Relaxed structures from a DFT study of an adlayer of CH3C on Si-terminated IrSi(011) (axes b < a < c)

They can include metastable forms and reference structures, such as a clean host or a free molecule. Learned potentials proposed many of the starting structures, and made any amorphous part.

A slab (C2H3Ir48Si48), relaxed in rev-vdW-DF2 with the first 48 atoms held:
101
Lattice="13.176 0 0 -5.5698 11.9409 0 0 0 25" pbc="T T F"
Si 6.923 2.416 6
Si -0.296 2.818 6
Si 2.237 5.401 6
Si 8.194 5.803 6
Si -2.449 8.386 6
Si 3.507 8.788 6
Si 6.04 11.371 6
Si -1.179 11.774 6
Ir 0.398 0.6 6.788
Ir 4.62 2.107 6.788
Ir 8.888 3.585 6.788
Ir -0.066 5.092 6.788
Ir 4.201 6.571 6.788
Ir 8.423 8.078 6.788
Ir -0.485 9.556 6.788
Ir 3.737 11.063 6.788
Ir 6.696 0.194 7.05
Ir 10.963 1.672 7.05
Ir 2.009 3.179 7.05
Ir 6.277 4.657 7.05
Ir -2.677 6.164 7.05
Ir 1.59 7.643 7.05
Ir 5.812 9.15 7.05
Ir -3.096 10.628 7.05
Si 2.703 0.961 7.837
Si 8.66 1.364 7.837
Si 11.193 3.947 7.837
Si 3.973 4.349 7.837
Si 6.506 6.932 7.837
Si -0.713 7.334 7.837
Si 1.82 9.917 7.837
Si 7.777 10.319 7.837
Si 12.434 0.724 8.916
Si 5.215 1.126 8.916
Si 7.747 3.709 8.916
Si 0.528 4.111 8.916
Si 3.061 6.694 8.916
Si 9.018 7.096 8.916
Si -1.625 9.68 8.916
Si 4.331 10.082 8.916
Ir 10.131 0.415 9.704
Ir 1.222 1.894 9.704
Ir 5.444 3.401 9.704
Ir 9.712 4.879 9.704
Ir 0.758 6.386 9.704
Ir 5.025 7.864 9.704
Ir -3.929 9.371 9.704
Ir 0.339 10.849 9.704
Ir 7.524 1.505 9.91
Ir -1.378 2.973 9.913
Ir 2.841 4.49 9.922
Ir 7.118 5.968 9.928
Ir -1.849 7.469 9.906
Ir 2.426 8.948 9.914
Ir 6.639 10.465 9.926
Ir -2.258 11.934 9.916
Si 3.507 2.275 10.742
Si 9.501 2.65 10.747
Si -1.165 5.25 10.736
Si 4.823 5.64 10.747
Si 7.323 8.258 10.736
Si 0.129 8.621 10.739
Si 2.619 11.23 10.736
Si -4.533 11.586 10.735
Si -3.249 8.451 11.846
Si 5.209 11.467 11.848
Si 0.096 2.115 11.892
Si 6.125 2.496 11.884
Si 8.592 5.098 11.878
Si 1.455 5.471 11.887
Si 3.918 8.123 11.89
Si -0.788 11.087 11.874
Ir 6.829 0.283 12.581
Ir 10.962 1.852 12.599
Ir 2.14 3.245 12.597
Ir 6.283 4.828 12.605
Ir -2.53 6.243 12.563
Ir 1.601 7.819 12.582
Ir 5.958 9.26 12.629
Ir -3.102 10.768 12.578
Ir 4.176 1.332 12.789
Ir 8.361 2.878 12.81
Ir -0.492 4.323 12.8
Ir 3.689 5.874 12.801
Ir 8.005 7.302 12.759
Ir -1.01 8.842 12.798
Ir 3.293 10.308 12.802
Ir 7.443 11.787 12.776
Si 9.081 0.643 13.42
Si 1.832 1.005 13.435
Si 4.395 3.614 13.408
Si 10.347 4.038 13.423
Si -0.277 6.606 13.402
Si 5.681 7.029 13.422
Si 0.96 10.009 13.416
Si 8.454 9.45 13.717
C 6.883 10.244 14.218
H 5.318 11.237 15.319
C 6.238 10.652 15.493
H 5.956 9.758 16.079
H 6.927 11.257 16.106

A slab (C2H3Ir48Si48), relaxed in rev-vdW-DF2 with the first 48 atoms held:
101
Lattice="13.176 0 0 -5.5698 11.9409 0 0 0 25" pbc="T T F"
Si 6.923 2.416 6
Si -0.296 2.818 6
Si 2.237 5.401 6
Si 8.194 5.803 6
Si -2.449 8.386 6
Si 3.507 8.788 6
Si 6.04 11.371 6
Si -1.179 11.774 6
Ir 0.398 0.6 6.788
Ir 4.62 2.107 6.788
Ir 8.888 3.585 6.788
Ir -0.066 5.092 6.788
Ir 4.201 6.571 6.788
Ir 8.423 8.078 6.788
Ir -0.485 9.556 6.788
Ir 3.737 11.063 6.788
Ir 6.696 0.194 7.05
Ir 10.963 1.672 7.05
Ir 2.009 3.179 7.05
Ir 6.277 4.657 7.05
Ir -2.677 6.164 7.05
Ir 1.59 7.643 7.05
Ir 5.812 9.15 7.05
Ir -3.096 10.628 7.05
Si 2.703 0.961 7.837
Si 8.66 1.364 7.837
Si 11.193 3.947 7.837
Si 3.973 4.349 7.837
Si 6.506 6.932 7.837
Si -0.713 7.334 7.837
Si 1.82 9.917 7.837
Si 7.777 10.319 7.837
Si 12.434 0.724 8.916
Si 5.215 1.126 8.916
Si 7.747 3.709 8.916
Si 0.528 4.111 8.916
Si 3.061 6.694 8.916
Si 9.018 7.096 8.916
Si -1.625 9.68 8.916
Si 4.331 10.082 8.916
Ir 10.131 0.415 9.704
Ir 1.222 1.894 9.704
Ir 5.444 3.401 9.704
Ir 9.712 4.879 9.704
Ir 0.758 6.386 9.704
Ir 5.025 7.864 9.704
Ir -3.929 9.371 9.704
Ir 0.339 10.849 9.704
Ir 7.522 1.503 9.908
Ir -1.38 2.975 9.918
Ir 2.838 4.494 9.902
Ir 7.114 5.965 9.921
Ir -1.849 7.477 9.913
Ir 2.422 8.945 9.916
Ir 6.642 10.466 9.902
Ir -2.265 11.939 9.948
Si 3.517 2.287 10.728
Si 9.511 2.635 10.741
Si -1.175 5.26 10.739
Si 4.814 5.635 10.748
Si 7.313 8.253 10.703
Si 0.123 8.627 10.745
Si 2.632 11.232 10.732
Si -4.574 11.597 10.781
Si 0.108 2.162 11.87
Si 6.146 2.497 11.88
Si 8.603 5.07 11.868
Si 1.435 5.516 11.875
Si 3.87 8.098 11.873
Si -3.29 8.476 11.893
Si -0.801 11.103 11.866
Si 5.284 11.456 11.881
Ir 5.942 9.231 12.515
Ir 6.835 0.282 12.579
Ir 11.02 1.814 12.618
Ir 2.166 3.322 12.558
Ir 6.286 4.82 12.593
Ir -2.544 6.255 12.576
Ir 1.577 7.835 12.607
Ir -3.115 10.784 12.611
Ir 7.961 7.237 12.733
Ir 4.178 1.349 12.792
Ir 8.395 2.854 12.808
Ir -0.498 4.34 12.805
Ir 3.674 5.873 12.81
Ir -1.034 8.864 12.795
Ir 3.301 10.298 12.783
Ir 7.561 11.85 12.968
Si 9.108 0.619 13.407
Si 1.876 1.184 13.421
Si 4.417 3.628 13.407
Si 10.36 4.031 13.42
Si -0.299 6.625 13.411
Si 5.64 7.027 13.42
Si 0.955 10.023 13.413
Si 8.037 9.389 13.594
C -4.251 10.728 14.354
C -3.944 11.174 15.748
H 2.157 0.204 15.788
H -3.286 10.43 16.23
H -4.859 11.263 16.354

A slab (C2H3Ir48Si48), relaxed in rev-vdW-DF2 with the first 48 atoms held:
101
Lattice="13.176 0 0 -5.5698 11.9409 0 0 0 25" pbc="T T F"
Si 6.923 2.416 6
Si -0.296 2.818 6
Si 2.237 5.401 6
Si 8.194 5.803 6
Si -2.449 8.386 6
Si 3.507 8.788 6
Si 6.04 11.371 6
Si -1.179 11.774 6
Ir 0.398 0.6 6.788
Ir 4.62 2.107 6.788
Ir 8.888 3.585 6.788
Ir -0.066 5.092 6.788
Ir 4.201 6.571 6.788
Ir 8.423 8.078 6.788
Ir -0.485 9.556 6.788
Ir 3.737 11.063 6.788
Ir 6.696 0.194 7.05
Ir 10.963 1.672 7.05
Ir 2.009 3.179 7.05
Ir 6.277 4.657 7.05
Ir -2.677 6.164 7.05
Ir 1.59 7.643 7.05
Ir 5.812 9.15 7.05
Ir -3.096 10.628 7.05
Si 2.703 0.961 7.837
Si 8.66 1.364 7.837
Si 11.193 3.947 7.837
Si 3.973 4.349 7.837
Si 6.506 6.932 7.837
Si -0.713 7.334 7.837
Si 1.82 9.917 7.837
Si 7.777 10.319 7.837
Si 12.434 0.724 8.916
Si 5.215 1.126 8.916
Si 7.747 3.709 8.916
Si 0.528 4.111 8.916
Si 3.061 6.694 8.916
Si 9.018 7.096 8.916
Si -1.625 9.68 8.916
Si 4.331 10.082 8.916
Ir 10.131 0.415 9.704
Ir 1.222 1.894 9.704
Ir 5.444 3.401 9.704
Ir 9.712 4.879 9.704
Ir 0.758 6.386 9.704
Ir 5.025 7.864 9.704
Ir -3.929 9.371 9.704
Ir 0.339 10.849 9.704
Ir 7.535 1.519 9.925
Ir -1.369 3.001 9.939
Ir 7.117 5.958 9.918
Ir -1.843 7.48 9.92
Ir 2.428 8.955 9.919
Ir 6.643 10.466 9.922
Ir -2.262 11.929 9.908
Ir 2.837 4.476 9.986
Si 3.535 2.26 10.715
Si 7.316 8.247 10.75
Si -4.547 11.609 10.732
Si 9.518 2.651 10.767
Si -1.165 5.265 10.753
Si 4.842 5.639 10.758
Si 0.139 8.636 10.755
Si 2.625 11.242 10.751
Si 0.122 2.192 11.849
Si 6.138 2.558 11.884
Si 8.626 5.144 11.885
Si 1.489 5.543 11.87
Si 3.933 8.147 11.887
Si -3.213 8.468 11.878
Si -0.761 11.168 11.883
Si 5.256 11.494 11.883
Ir 6.844 0.348 12.609
Ir 11.014 1.889 12.628
Ir 6.331 4.875 12.647
Ir -2.447 6.24 12.573
Ir 1.628 7.864 12.621
Ir 5.984 9.274 12.609
Ir -3.058 10.815 12.585
Ir 4.156 1.44 12.826
Ir 8.385 2.902 12.83
Ir 3.709 5.891 12.806
Ir 8.032 7.331 12.805
Ir -0.987 8.9 12.813
Ir 3.32 10.341 12.815
Ir 7.505 11.86 12.788
Ir 2.058 3.364 12.978
Ir -0.464 4.372 13.183
Si 9.115 0.674 13.434
Si 1.875 1.005 13.416
Si 5.681 7.067 13.424
Si 8.24 9.613 13.408
Si 0.986 10.074 13.416
Si 4.465 3.683 13.478
Si 10.341 4.054 13.47
Si -0.255 6.724 13.456
C 0.846 3.727 14.434
C 0.894 3.568 15.899
H 0.524 2.548 16.126
H 1.919 3.651 16.292
H 0.227 4.278 16.409

A slab (C8H12Ir48Si48), relaxed in rev-vdW-DF2 with the first 48 atoms held:
116
Lattice="13.176 0 0 -5.5698 11.9409 0 0 0 25" pbc="T T F"
Si 6.923 2.416 6
Si -0.296 2.818 6
Si 2.237 5.401 6
Si 8.194 5.803 6
Si -2.449 8.386 6
Si 3.507 8.788 6
Si 6.04 11.371 6
Si -1.179 11.774 6
Ir 0.398 0.6 6.788
Ir 4.62 2.107 6.788
Ir 8.888 3.585 6.788
Ir -0.066 5.092 6.788
Ir 4.201 6.571 6.788
Ir 8.423 8.078 6.788
Ir -0.485 9.556 6.788
Ir 3.737 11.063 6.788
Ir 6.696 0.194 7.05
Ir 10.963 1.672 7.05
Ir 2.009 3.179 7.05
Ir 6.277 4.657 7.05
Ir -2.677 6.164 7.05
Ir 1.59 7.643 7.05
Ir 5.812 9.15 7.05
Ir -3.096 10.628 7.05
Si 2.703 0.961 7.837
Si 8.66 1.364 7.837
Si 11.193 3.947 7.837
Si 3.973 4.349 7.837
Si 6.506 6.932 7.837
Si -0.713 7.334 7.837
Si 1.82 9.917 7.837
Si 7.777 10.319 7.837
Si 12.434 0.724 8.916
Si 5.215 1.126 8.916
Si 7.747 3.709 8.916
Si 0.528 4.111 8.916
Si 3.061 6.694 8.916
Si 9.018 7.096 8.916
Si -1.625 9.68 8.916
Si 4.331 10.082 8.916
Ir 10.131 0.415 9.704
Ir 1.222 1.894 9.704
Ir 5.444 3.401 9.704
Ir 9.712 4.879 9.704
Ir 0.758 6.386 9.704
Ir 5.025 7.864 9.704
Ir -3.929 9.371 9.704
Ir 0.339 10.849 9.704
Ir 3.32 0.005 9.943
Ir 7.529 1.485 9.921
Ir 11.785 2.972 9.937
Ir 2.832 4.479 9.92
Ir 7.113 5.961 9.917
Ir -1.852 7.474 9.935
Ir 2.43 8.943 9.923
Ir 6.645 10.458 9.918
Si 3.501 2.287 10.749
Si -1.181 5.257 10.723
Si 4.809 5.634 10.7
Si 7.304 8.242 10.712
Si 0.153 8.599 10.719
Si 2.642 11.225 10.722
Si -4.553 11.61 10.733
Si 9.46 2.648 10.825
Si 6.087 2.38 11.748
Si 1.367 5.395 11.827
Si -3.291 8.434 11.846
Si 5.212 11.389 11.833
Si 0.068 2.076 11.877
Si 8.602 5.058 11.866
Si 3.878 7.999 11.865
Si -0.789 10.974 11.89
Ir 6.312 4.728 12.47
Ir 1.56 7.701 12.548
Ir 6.835 0.194 12.616
Ir 10.855 1.792 12.593
Ir 2.164 3.22 12.611
Ir -2.581 6.197 12.623
Ir 5.917 9.168 12.558
Ir -3.129 10.762 12.59
Ir 4.196 1.233 12.733
Ir -0.557 4.252 12.74
Ir 7.959 7.264 12.748
Ir 3.282 10.19 12.716
Ir 3.636 5.721 12.752
Ir -1.053 8.731 12.764
Ir 7.438 11.797 12.774
Ir 8.161 2.815 13.151
Si 1.843 1.007 13.415
Si 5.608 6.914 13.358
Si 8.165 9.537 13.39
Si 10.285 3.953 13.514
Si 0.958 9.87 13.46
Si 9.332 0.363 13.701
Si -0.088 6.402 13.704
Si 4.894 3.17 13.884
C 3.327 4.113 14.132
C -1.661 7.198 14.211
C 7.771 1.071 14.33
C 6.643 3.706 14.311
H 1.79 5.119 15.304
H -3.23 8.18 15.315
C 2.7 4.507 15.439
H 7.851 5.139 15.404
C -2.314 7.588 15.488
C 7.005 4.45 15.569
C 7.152 0.966 15.685
H 6.128 1.373 15.713
H 6.151 5.043 15.946
H 2.406 3.606 16.007
H 1.528 11.849 15.999
H 3.409 5.081 16.061
H -2.604 6.687 16.059
H -1.627 8.182 16.115
H 7.76 1.506 16.431
H 7.294 3.748 16.37

A slab (C8H12Ir48Si48), relaxed in rev-vdW-DF2 with the first 48 atoms held:
116
Lattice="13.176 0 0 -5.5698 11.9409 0 0 0 25" pbc="T T F"
Si 6.923 2.416 6
Si -0.296 2.818 6
Si 2.237 5.401 6
Si 8.194 5.803 6
Si -2.449 8.386 6
Si 3.507 8.788 6
Si 6.04 11.371 6
Si -1.179 11.774 6
Ir 0.398 0.6 6.788
Ir 4.62 2.107 6.788
Ir 8.888 3.585 6.788
Ir -0.066 5.092 6.788
Ir 4.201 6.571 6.788
Ir 8.423 8.078 6.788
Ir -0.485 9.556 6.788
Ir 3.737 11.063 6.788
Ir 6.696 0.194 7.05
Ir 10.963 1.672 7.05
Ir 2.009 3.179 7.05
Ir 6.277 4.657 7.05
Ir -2.677 6.164 7.05
Ir 1.59 7.643 7.05
Ir 5.812 9.15 7.05
Ir -3.096 10.628 7.05
Si 2.703 0.961 7.837
Si 8.66 1.364 7.837
Si 11.193 3.947 7.837
Si 3.973 4.349 7.837
Si 6.506 6.932 7.837
Si -0.713 7.334 7.837
Si 1.82 9.917 7.837
Si 7.777 10.319 7.837
Si 12.434 0.724 8.916
Si 5.215 1.126 8.916
Si 7.747 3.709 8.916
Si 0.528 4.111 8.916
Si 3.061 6.694 8.916
Si 9.018 7.096 8.916
Si -1.625 9.68 8.916
Si 4.331 10.082 8.916
Ir 10.131 0.415 9.704
Ir 1.222 1.894 9.704
Ir 5.444 3.401 9.704
Ir 9.712 4.879 9.704
Ir 0.758 6.386 9.704
Ir 5.025 7.864 9.704
Ir -3.929 9.371 9.704
Ir 0.339 10.849 9.704
Ir 7.52 1.5 9.924
Ir -1.378 2.964 9.93
Ir 2.828 4.482 9.931
Ir 7.112 5.956 9.924
Ir -1.853 7.47 9.924
Ir 2.425 8.935 9.931
Ir 6.631 10.452 9.931
Ir -2.261 11.926 9.924
Si 3.505 2.273 10.72
Si 9.51 2.644 10.72
Si -1.2 5.257 10.705
Si 4.83 5.613 10.705
Si 7.308 8.243 10.72
Si 0.136 8.614 10.72
Si 2.603 11.228 10.705
Si -4.543 11.583 10.705
Si 6.046 2.377 11.827
Si 8.53 4.992 11.827
Si -3.327 8.348 11.827
Si -0.843 10.962 11.827
Si 0.084 2.001 11.861
Si 1.336 5.4 11.861
Si 3.887 7.971 11.861
Si 5.14 11.37 11.861
Ir 6.753 0.155 12.532
Ir 6.217 4.692 12.533
Ir -2.62 6.125 12.533
Ir -3.156 10.663 12.533
Ir 10.917 1.748 12.612
Ir 2.097 3.169 12.612
Ir 1.544 7.718 12.612
Ir 5.9 9.139 12.611
Ir 4.13 1.229 12.72
Ir 8.3 2.77 12.72
Ir -0.596 4.187 12.738
Ir 3.605 5.708 12.738
Ir 7.933 7.2 12.72
Ir -1.074 8.74 12.72
Ir 3.208 10.158 12.738
Ir 7.408 11.679 12.737
Si 8.99 0.518 13.426
Si 1.797 0.903 13.425
Si -0.383 6.488 13.425
Si 5.6 6.873 13.426
Si 4.597 3.372 13.705
Si 10.044 4.099 13.706
Si 8.401 9.342 13.706
Si 0.67 10.07 13.705
C 11.436 3.009 14.19
C 3.022 4.173 14.19
C 2.063 8.981 14.19
C 6.825 10.144 14.189
H -0.188 2.002 15.3
H 1.45 5.15 15.299
H 3.616 7.974 15.298
H 5.255 11.124 15.298
C -1.107 2.588 15.471
C 2.372 4.567 15.47
C 2.696 8.559 15.47
C 6.175 10.538 15.469
H 2 7.925 16.049
H 5.894 9.639 16.048
H 11.373 1.955 16.05
H -0.855 3.466 16.09
H 2.094 3.668 16.05
H 3.059 5.168 16.09
H 2.946 9.437 16.09
H 6.864 11.137 16.09

A slab (C8H12Ir48Si48), relaxed in rev-vdW-DF2 with the first 48 atoms held:
116
Lattice="13.176 0 0 -5.5698 11.9409 0 0 0 25" pbc="T T F"
Si 6.923 2.416 6
Si -0.296 2.818 6
Si 2.237 5.401 6
Si 8.194 5.803 6
Si -2.449 8.386 6
Si 3.507 8.788 6
Si 6.04 11.371 6
Si -1.179 11.774 6
Ir 0.398 0.6 6.788
Ir 4.62 2.107 6.788
Ir 8.888 3.585 6.788
Ir -0.066 5.092 6.788
Ir 4.201 6.571 6.788
Ir 8.423 8.078 6.788
Ir -0.485 9.556 6.788
Ir 3.737 11.063 6.788
Ir 6.696 0.194 7.05
Ir 10.963 1.672 7.05
Ir 2.009 3.179 7.05
Ir 6.277 4.657 7.05
Ir -2.677 6.164 7.05
Ir 1.59 7.643 7.05
Ir 5.812 9.15 7.05
Ir -3.096 10.628 7.05
Si 2.703 0.961 7.837
Si 8.66 1.364 7.837
Si 11.193 3.947 7.837
Si 3.973 4.349 7.837
Si 6.506 6.932 7.837
Si -0.713 7.334 7.837
Si 1.82 9.917 7.837
Si 7.777 10.319 7.837
Si 12.434 0.724 8.916
Si 5.215 1.126 8.916
Si 7.747 3.709 8.916
Si 0.528 4.111 8.916
Si 3.061 6.694 8.916
Si 9.018 7.096 8.916
Si -1.625 9.68 8.916
Si 4.331 10.082 8.916
Ir 10.131 0.415 9.704
Ir 1.222 1.894 9.704
Ir 5.444 3.401 9.704
Ir 9.712 4.879 9.704
Ir 0.758 6.386 9.704
Ir 5.025 7.864 9.704
Ir -3.929 9.371 9.704
Ir 0.339 10.849 9.704
Ir 7.511 1.491 9.929
Ir -1.382 2.973 9.914
Ir 2.826 4.487 9.93
Ir 7.11 5.952 9.914
Ir -1.852 7.475 9.931
Ir 2.431 8.939 9.94
Ir 6.637 10.449 9.929
Ir -2.257 11.93 9.937
Si 3.477 2.289 10.719
Si 9.507 2.63 10.7
Si -1.192 5.255 10.714
Si 4.833 5.607 10.7
Si 7.321 8.226 10.717
Si 0.143 8.616 10.721
Si 2.609 11.234 10.726
Si -4.546 11.605 10.713
Si 0.048 2.067 11.834
Si 6.012 2.377 11.809
Si 3.874 7.935 11.847
Si -0.791 10.995 11.819
Si 5.166 11.306 11.828
Si 8.528 4.998 11.881
Si 1.355 5.448 11.851
Si -3.303 8.398 11.887
Ir 10.9 1.708 12.503
Ir 6.211 4.691 12.521
Ir 5.901 9.099 12.545
Ir 6.802 0.195 12.629
Ir 2.071 3.198 12.621
Ir -2.609 6.147 12.554
Ir 1.57 7.755 12.65
Ir -3.116 10.738 12.627
Ir 4.093 1.221 12.729
Ir 8.267 2.705 12.737
Ir 3.6 5.688 12.743
Ir -1.05 8.776 12.73
Ir 3.245 10.14 12.727
Ir 7.421 11.749 12.703
Ir -0.569 4.261 12.754
Ir 7.943 7.218 12.754
Si 10.255 3.887 13.396
Si -0.358 6.539 13.419
Si 5.592 6.86 13.416
Si 8.143 9.515 13.401
Si 9.295 0.367 13.679
Si 1.579 1.102 13.658
Si 4.553 3.392 13.681
Si 0.736 10.05 13.67
C 2.965 0.065 14.223
C 7.744 1.162 14.218
C 2.989 4.167 14.225
C 2.108 9.006 14.244
H 1.453 5.215 15.315
H 3.655 7.97 15.327
H 6.226 2.172 15.378
H -1.06 11.016 15.36
C 7.14 1.565 15.516
C 2.343 4.586 15.496
C 2.754 8.581 15.512
C -1.993 11.592 15.512
H 3.81 0.53 16.137
H 6.858 0.67 16.101
H 7.855 2.153 16.116
H 2.007 3.7 16.065
H 3.049 5.15 16.13
H 2.054 7.969 16.11
H 3.044 9.457 16.116
H -2.684 10.94 16.077

A slab (C8H12Ir48Si48), relaxed in rev-vdW-DF2 with the first 48 atoms held:
116
Lattice="13.176 0 0 -5.5698 11.9409 0 0 0 25" pbc="T T F"
Si 6.923 2.416 6
Si -0.296 2.818 6
Si 2.237 5.401 6
Si 8.194 5.803 6
Si -2.449 8.386 6
Si 3.507 8.788 6
Si 6.04 11.371 6
Si -1.179 11.774 6
Ir 0.398 0.6 6.788
Ir 4.62 2.107 6.788
Ir 8.888 3.585 6.788
Ir -0.066 5.092 6.788
Ir 4.201 6.571 6.788
Ir 8.423 8.078 6.788
Ir -0.485 9.556 6.788
Ir 3.737 11.063 6.788
Ir 6.696 0.194 7.05
Ir 10.963 1.672 7.05
Ir 2.009 3.179 7.05
Ir 6.277 4.657 7.05
Ir -2.677 6.164 7.05
Ir 1.59 7.643 7.05
Ir 5.812 9.15 7.05
Ir -3.096 10.628 7.05
Si 2.703 0.961 7.837
Si 8.66 1.364 7.837
Si 11.193 3.947 7.837
Si 3.973 4.349 7.837
Si 6.506 6.932 7.837
Si -0.713 7.334 7.837
Si 1.82 9.917 7.837
Si 7.777 10.319 7.837
Si 12.434 0.724 8.916
Si 5.215 1.126 8.916
Si 7.747 3.709 8.916
Si 0.528 4.111 8.916
Si 3.061 6.694 8.916
Si 9.018 7.096 8.916
Si -1.625 9.68 8.916
Si 4.331 10.082 8.916
Ir 10.131 0.415 9.704
Ir 1.222 1.894 9.704
Ir 5.444 3.401 9.704
Ir 9.712 4.879 9.704
Ir 0.758 6.386 9.704
Ir 5.025 7.864 9.704
Ir -3.929 9.371 9.704
Ir 0.339 10.849 9.704
Ir 7.521 1.506 9.94
Ir -1.376 2.963 9.93
Ir 2.826 4.481 9.931
Ir 7.108 5.953 9.922
Ir -1.851 7.468 9.915
Ir 2.426 8.94 9.929
Ir 6.636 10.451 9.928
Ir -2.256 11.927 9.925
Si 3.498 2.271 10.723
Si 9.529 2.635 10.724
Si -1.202 5.254 10.696
Si 4.822 5.621 10.712
Si 7.311 8.24 10.717
Si 0.129 8.617 10.717
Si 2.619 11.232 10.712
Si -4.53 11.578 10.712
Si 6.02 2.407 11.813
Si 8.506 4.979 11.826
Si -3.306 8.361 11.832
Si 5.182 11.385 11.817
Si 0.099 2.001 11.854
Si 1.323 5.376 11.852
Si 3.86 7.989 11.891
Si -0.805 11.004 11.88
Ir 6.197 4.723 12.539
Ir -2.633 6.121 12.504
Ir 6.792 0.225 12.633
Ir 10.93 1.76 12.622
Ir 2.091 3.181 12.626
Ir 1.518 7.706 12.553
Ir 5.895 9.15 12.604
Ir -3.138 10.675 12.552
Ir 4.127 1.253 12.737
Ir 8.27 2.743 12.725
Ir -0.619 4.173 12.737
Ir 3.574 5.726 12.742
Ir 7.933 7.207 12.714
Ir -1.059 8.752 12.748
Ir 3.258 10.217 12.714
Ir 7.424 11.685 12.747
Si 1.8 0.912 13.447
Si -0.391 6.472 13.398
Si 5.593 6.89 13.433
Si 0.931 9.905 13.412
Si 9.241 0.428 13.648
Si 4.57 3.41 13.694
Si 10.038 4.09 13.686
Si 8.412 9.342 13.697
C 7.717 1.229 14.23
C 11.412 3.009 14.22
C 3 4.193 14.207
C 6.833 10.143 14.182
H -0.177 2.048 15.319
H 1.421 5.161 15.311
H 5.296 11.124 15.342
H 6.178 2.215 15.382
C 7.093 1.609 15.522
C -1.111 2.61 15.496
C 2.352 4.596 15.484
C 6.209 10.514 15.482
H 5.909 9.608 16.038
H 6.798 0.705 16.086
H 11.392 1.957 16.082
H 7.796 2.19 16.142
H -0.878 3.494 16.112
H 2.094 3.699 16.076
H 3.033 5.218 16.089
H 6.915 11.085 16.109

A slab (C12H18Ir48Si48), relaxed in rev-vdW-DF2 with the first 48 atoms held:
126
Lattice="13.176 0 0 -5.5698 11.9409 0 0 0 25" pbc="T T F"
Si 6.923 2.416 6
Si -0.296 2.818 6
Si 2.237 5.401 6
Si 8.194 5.803 6
Si -2.449 8.386 6
Si 3.507 8.788 6
Si 6.04 11.371 6
Si -1.179 11.774 6
Ir 0.398 0.6 6.788
Ir 4.62 2.107 6.788
Ir 8.888 3.585 6.788
Ir -0.066 5.092 6.788
Ir 4.201 6.571 6.788
Ir 8.423 8.078 6.788
Ir -0.485 9.556 6.788
Ir 3.737 11.063 6.788
Ir 6.696 0.194 7.05
Ir 10.963 1.672 7.05
Ir 2.009 3.179 7.05
Ir 6.277 4.657 7.05
Ir -2.677 6.164 7.05
Ir 1.59 7.643 7.05
Ir 5.812 9.15 7.05
Ir -3.096 10.628 7.05
Si 2.703 0.961 7.837
Si 8.66 1.364 7.837
Si 11.193 3.947 7.837
Si 3.973 4.349 7.837
Si 6.506 6.932 7.837
Si -0.713 7.334 7.837
Si 1.82 9.917 7.837
Si 7.777 10.319 7.837
Si 12.434 0.724 8.916
Si 5.215 1.126 8.916
Si 7.747 3.709 8.916
Si 0.528 4.111 8.916
Si 3.061 6.694 8.916
Si 9.018 7.096 8.916
Si -1.625 9.68 8.916
Si 4.331 10.082 8.916
Ir 10.131 0.415 9.704
Ir 1.222 1.894 9.704
Ir 5.444 3.401 9.704
Ir 9.712 4.879 9.704
Ir 0.758 6.386 9.704
Ir 5.025 7.864 9.704
Ir -3.929 9.371 9.704
Ir 0.339 10.849 9.704
Ir 7.516 1.477 9.918
Ir 11.773 2.966 9.924
Ir 2.826 4.481 9.923
Ir 7.117 5.964 9.934
Ir -1.851 7.468 9.931
Ir 2.434 8.936 9.936
Ir 6.639 10.458 9.944
Ir 3.322 0 9.96
Si 3.468 2.299 10.742
Si -1.184 5.243 10.712
Si 4.811 5.624 10.694
Si 7.315 8.252 10.712
Si 0.151 8.602 10.71
Si 2.61 11.232 10.711
Si -4.527 11.594 10.723
Si 9.442 2.641 10.799
Si 6.023 2.317 11.735
Si 0.01 2.024 11.837
Si -3.276 8.387 11.842
Si -0.781 10.944 11.81
Si 5.131 11.319 11.798
Si 8.572 4.989 11.856
Si 1.365 5.407 11.859
Si 3.922 7.958 11.854
Ir 10.811 1.736 12.535
Ir 6.286 4.659 12.457
Ir 6.812 0.163 12.621
Ir 2.104 3.168 12.592
Ir -2.592 6.134 12.562
Ir 1.596 7.709 12.627
Ir 5.933 9.143 12.635
Ir -3.114 10.712 12.641
Ir 4.107 1.139 12.708
Ir -0.58 4.22 12.744
Ir 7.974 7.207 12.697
Ir -1.023 8.739 12.726
Ir 3.229 10.114 12.704
Ir 7.381 11.702 12.712
Ir 3.641 5.673 12.75
Ir 8.13 2.761 13.158
Si -0.334 6.498 13.441
Si 5.631 6.861 13.367
Si 10.242 3.89 13.468
Si 1.577 1.077 13.638
Si 9.26 0.328 13.659
Si 8.384 9.355 13.659
Si 0.763 10.007 13.676
Si 4.844 3.081 13.877
C 3.277 4.026 14.117
C 2.941 0.035 14.248
C 2.137 8.949 14.231
C 6.854 10.17 14.214
C 6.589 3.649 14.3
C 7.738 1.028 14.356
H 1.764 5.113 15.24
H 3.696 7.903 15.286
C 2.65 4.477 15.408
H 7.784 5.091 15.4
H -1.124 10.961 15.414
H 5.287 11.107 15.368
C 2.788 8.499 15.488
C 6.223 10.533 15.51
C -2.054 11.545 15.548
C 6.935 4.405 15.557
C 7.147 0.95 15.726
H 6.133 1.38 15.774
H 6.074 5.003 15.912
H 2.317 3.6 15.993
H 3.37 5.039 16.029
H 2.096 7.86 16.069
H 3.066 9.361 16.12
H 5.958 9.622 16.077
H -2.769 10.895 16.086
H 6.907 11.141 16.126
H 1.515 11.839 16.058
H 3.743 0.471 16.193
H 7.206 3.71 16.371
H 7.782 1.486 16.453
